Relaxed surfaces of Rh3GeSn2 (P-62m)

Miller indices refer to the conventional cell with roughly a = 5.5 Å, c = 4.3 Å. A slab's termination, or an adsorbate's site, needn't be the most stable one. Unless it was free, the lattice is the bulk crystal's, which may come from another functional.

A (0001) slab (8 Ge, 24 Rh and 16 Sn atoms), relaxed in r2SCAN:
48
Lattice="5.5 0 0 0 9.5263 0 0 0 31.4702" pbc="T T F"
Sn 0.048 6.307 7.291
Sn 2.798 7.983 7.291
Ge 0.022 0.284 9.202
Ge 2.772 4.479 9.202
Rh 2.421 0.014 9.336
Rh 5.171 4.749 9.336
Rh 1.738 6.655 9.342
Rh 4.488 7.635 9.342
Rh 4.081 2.235 9.404
Rh 1.331 2.528 9.404
Sn 0.034 6.339 11.422
Sn 2.784 7.951 11.422
Sn 2.681 1.587 11.476
Sn 5.431 3.176 11.476
Rh 2.39 -0.001 13.586
Ge 5.494 0.014 13.584
Rh 4.279 2.082 13.61
Rh 1.529 2.681 13.61
Ge 2.744 4.749 13.584
Rh 5.14 4.764 13.586
Rh 1.568 6.829 13.576
Rh 4.318 7.46 13.576
Sn 5.494 6.344 15.71
Sn 2.744 7.946 15.71
Sn 2.744 1.58 15.76
Sn 5.494 3.183 15.76
Rh 2.39 0.001 17.884
Rh 4.318 2.066 17.894
Rh 1.568 2.697 17.894
Ge 2.744 4.777 17.886
Rh 5.14 4.762 17.884
Rh 1.529 6.846 17.86
Rh 4.279 7.444 17.86
Ge 5.494 9.513 17.886
Sn 2.784 1.576 20.048
Sn 0.034 3.188 20.048
Sn 5.431 6.35 19.994
Sn 2.681 7.94 19.994
Rh 4.488 1.892 22.128
Rh 1.738 2.872 22.128
Rh 5.171 4.777 22.134
Rh 1.331 6.998 22.067
Rh 4.081 7.291 22.067
Rh 2.421 9.512 22.134
Ge 2.772 5.047 22.268
Ge 0.022 9.242 22.268
Sn 2.798 1.544 24.18
Sn 0.048 3.219 24.18

A (0001) slab (4 Ge, 12 Rh and 8 Sn atoms), relaxed in r2SCAN with the first 12 atoms held:
24
Lattice="5.5 0 0 -2.75 4.7632 0 0 0 29.3289" pbc="T T F"
Ge 0 0 11.453
Rh 2.394 0 11.453
Rh -1.197 2.074 11.453
Rh 1.553 2.69 11.453
Sn 2.75 1.588 13.594
Sn 0 3.175 13.594
Ge 0 0 15.735
Rh 2.394 0 15.735
Rh -1.197 2.074 15.735
Rh 1.553 2.69 15.735
Sn 2.75 1.588 17.876
Sn 0 3.175 17.876
Ge 0 0 7.108
Rh 2.435 0 7.25
Rh -1.218 2.109 7.25
Rh 1.532 2.654 7.25
Sn 2.75 1.588 9.295
Sn 0 3.175 9.295
Rh 2.388 0 20.017
Rh -1.194 2.068 20.017
Rh 1.556 2.696 20.017
Ge 0 0 20.06
Sn 2.75 1.588 22.186
Sn 0 3.175 22.186

A (11-21) slab (5 Ge, 15 Rh and 10 Sn atoms), relaxed in r2SCAN with the first 12 atoms held:
30
Lattice="6.9707 0 0 0.4612 6.9554 0 0 0 24.753" pbc="T T F"
Rh 4.317 4.041 10.342
Ge 0.461 0.432 10.641
Sn 6.578 3.981 11.798
Sn 4.408 6.3 11.798
Rh 4.982 1.822 11.948
Rh 2.148 4.85 11.948
Rh 6.949 6.503 12.656
Ge 3.092 2.894 12.955
Sn 6.578 1.807 14.112
Sn 2.238 6.444 14.112
Rh 4.317 0.357 14.262
Rh 0.642 4.284 14.262
Sn 6.151 1.537 7.055
Sn 1.94 6.035 7.055
Rh 7.175 4.021 7.392
Rh 4.487 6.893 7.392
Rh 1.541 1.442 8.254
Ge 5.235 4.9 8.36
Sn 3.968 1.545 9.425
Sn 1.804 3.857 9.425
Rh 6.478 2.42 9.643
Rh 2.843 6.303 9.643
Rh 2.153 2.015 14.986
Ge 5.678 5.314 15.182
Sn 4.44 1.828 16.542
Rh 6.867 2.878 16.518
Sn 2.118 4.31 16.542
Rh 3.326 6.662 16.518
Rh 4.661 4.362 17.056
Ge 1.202 1.125 17.285

A (10-10) slab (6 Ge, 18 Rh and 12 Sn atoms), relaxed in r2SCAN:
36
Lattice="5.5 0 0 0 8.5651 0 0 0 28.6295" pbc="T T F"
Rh 3.091 0 7.236
Ge 5.396 0 7.463
Sn 2.794 2.196 8.603
Sn 2.794 6.369 8.603
Rh 1.292 0 9.351
Rh 1.461 4.283 9.593
Rh 3.999 0 9.814
Rh 4.04 4.283 9.849
Sn 0.039 2.158 10.293
Sn 0.039 6.407 10.293
Rh 0.302 0 11.929
Ge 2.704 0 11.86
Ge 2.703 4.283 11.875
Rh 0.294 4.283 11.985
Sn 5.418 2.128 13.52
Sn 5.418 6.437 13.52
Rh 3.846 0 13.961
Rh 3.856 4.283 13.974
Rh 1.106 0 14.655
Rh 1.096 4.283 14.668
Sn 2.668 2.154 15.11
Sn 2.668 6.411 15.11
Rh 3.044 0 16.644
Rh 3.052 4.283 16.701
Ge 5.453 0 16.755
Ge 5.454 4.283 16.77
Sn 2.789 2.124 18.336
Sn 2.789 6.441 18.336
Rh 1.29 0 18.78
Rh 1.249 4.283 18.816
Rh 4.211 0 19.037
Rh 4.042 4.283 19.279
Sn 0.044 2.087 20.026
Sn 0.044 6.479 20.026
Ge 2.646 4.283 21.166
Rh 0.341 4.283 21.393

A (20-21) slab (5 Ge, 15 Rh and 10 Sn atoms), relaxed in r2SCAN:
30
Lattice="5.5 0 0 2.75 9.8005 0 0 0 23.3593" pbc="T T F"
Sn 5.481 0.438 7.075
Rh 3.993 2.593 7.607
Sn 2.729 4.952 7.625
Rh 2.468 7.652 7.577
Rh 1.46 2.494 7.799
Ge 5.667 7.38 7.758
Sn 5.469 4.074 9.204
Rh 4.278 6.433 9.378
Ge 2.759 1.429 9.501
Rh 5.176 1.399 9.624
Rh 7.062 6.162 9.825
Sn 2.797 8.598 9.969
Sn 5.558 7.815 11.342
Rh 1.626 0.44 11.365
Ge 2.783 5.17 11.679
Rh 5.194 5.17 11.679
Rh 4.376 0.1 11.994
Sn 5.557 2.525 12.018
Sn 2.797 1.743 13.391
Rh 1.56 4.179 13.534
Rh 5.177 8.942 13.735
Ge 2.76 8.912 13.858
Rh 4.276 3.908 13.981
Sn 5.467 6.266 14.156
Ge 5.665 2.961 15.602
Rh 6.96 7.847 15.559
Sn 2.726 5.39 15.734
Rh 2.465 2.69 15.782
Rh 3.994 7.749 15.755
Sn 2.732 0.103 16.284

A (10-11) slab (20 Ge, 60 Rh and 40 Sn atoms), relaxed in r2SCAN with the first 60 atoms held:
120
Lattice="6.9707 0 0 -1.7086 20.2157 0 0 0 30.2631" pbc="T T F"
Sn 1.777 3.756 11.622
Sn -0.393 8.81 11.622
Sn 4.408 13.863 11.622
Sn 2.238 18.917 11.622
Rh 6.207 0.059 12.153
Ge 5.262 2.259 12.153
Rh 4.037 5.113 12.153
Ge 3.092 7.313 12.153
Rh 1.867 10.167 12.153
Ge 0.922 12.367 12.153
Rh -0.303 15.221 12.153
Ge -1.247 17.421 12.153
Sn 1.777 0.763 12.684
Sn -0.393 5.817 12.684
Sn 4.408 10.871 12.684
Sn 2.238 15.925 12.684
Rh 3.373 2.751 13.539
Rh 1.203 7.805 13.539
Rh -0.967 12.859 13.539
Rh 3.834 17.913 13.539
Rh 4.037 0.043 13.951
Rh 1.867 5.097 13.951
Rh -0.303 10.151 13.951
Rh 4.498 15.205 13.951
Sn 4.408 4.885 14.807
Sn 2.238 9.939 14.807
Sn 0.068 14.993 14.807
Sn 4.869 20.047 14.807
Rh 1.867 1.189 15.337
Ge 0.922 3.389 15.337
Rh -0.303 6.242 15.337
Ge 5.723 8.443 15.337
Rh 4.498 11.296 15.337
Ge 3.554 13.497 15.337
Rh 2.328 16.35 15.337
Ge 1.384 18.551 15.337
Sn 4.408 1.892 15.868
Sn 2.238 6.946 15.868
Sn 0.068 12 15.868
Sn 4.869 17.054 15.868
Rh 6.004 3.881 16.724
Rh 3.834 8.934 16.724
Rh 1.664 13.988 16.724
Rh -0.506 19.042 16.724
Rh 6.668 1.173 17.136
Rh 4.498 6.227 17.136
Rh 2.328 11.281 17.136
Rh 0.159 16.335 17.136
Sn 2.238 0.961 17.991
Sn 0.068 6.015 17.991
Sn 4.869 11.069 17.991
Sn 2.699 16.123 17.991
Rh 4.498 2.318 18.522
Ge 3.554 4.518 18.522
Rh 2.328 7.372 18.522
Ge 1.384 9.572 18.522
Rh 0.159 12.426 18.522
Ge -0.786 14.626 18.522
Rh 4.959 17.48 18.522
Ge 4.015 19.68 18.522
Rh 4.861 0.463 7.511
Rh 4.124 17.914 7.81
Rh 3.617 2.78 7.866
Rh 1.511 7.65 7.966
Rh -0.697 12.725 7.958
Sn 6.173 2.592 8.338
Sn 4.046 7.721 8.337
Sn -0.32 17.78 8.331
Sn 1.845 12.779 8.367
Ge 2.695 0.943 9.002
Rh 1.456 3.933 8.967
Rh -0.676 8.954 8.996
Rh 4.067 14.118 9
Rh 1.921 18.964 9.001
Ge 3.011 16.258 9.053
Ge 0.382 6.015 9.159
Ge 5.224 11.057 9.168
Sn 3.907 4.748 9.483
Sn 1.773 9.754 9.466
Sn -0.416 14.793 9.477
Sn 4.466 19.823 9.521
Rh 0.786 1.617 10.316
Rh 5.454 6.692 10.384
Rh 3.301 11.746 10.363
Rh 1.114 16.76 10.391
Rh 6.209 3.976 10.743
Rh 4.053 9.059 10.756
Rh 1.869 14.094 10.77
Rh -0.278 19.129 10.779
Sn 0.044 3.125 19.008
Sn 4.867 8.041 19.037
Sn 2.692 13.121 19.039
Sn 0.57 18.161 19.027
Rh 1.674 5.021 19.91
Rh -0.567 10.054 19.924
Rh 4.239 15.118 19.921
Rh 2.033 20.199 19.96
Rh 0.29 7.471 20.26
Rh 4.945 12.456 20.311
Rh 2.974 17.604 20.25
Rh 6.357 0.931 20.43
Rh 2.096 2.225 20.368
Rh -0.123 14.657 20.974
Sn 5.472 17.092 21.209
Sn 4.451 2.501 21.343
Sn 2.738 7.053 21.27
Sn 0.476 12.083 21.259
Ge 1.43 0.155 21.383
Ge 1.931 15.838 21.404
Rh -0.282 3.747 21.522
Ge 4.187 10.521 21.476
Rh 5.016 8.235 21.647
Rh 2.57 13.552 21.594
Ge 6.077 5.967 21.656
Rh 0.773 18.272 21.653
Sn 3.386 19.418 22.158
Sn 2.111 4.148 22.436
Sn 0.516 9.12 22.357
Sn 4.883 14.036 22.582
Rh 2.277 10.953 22.715
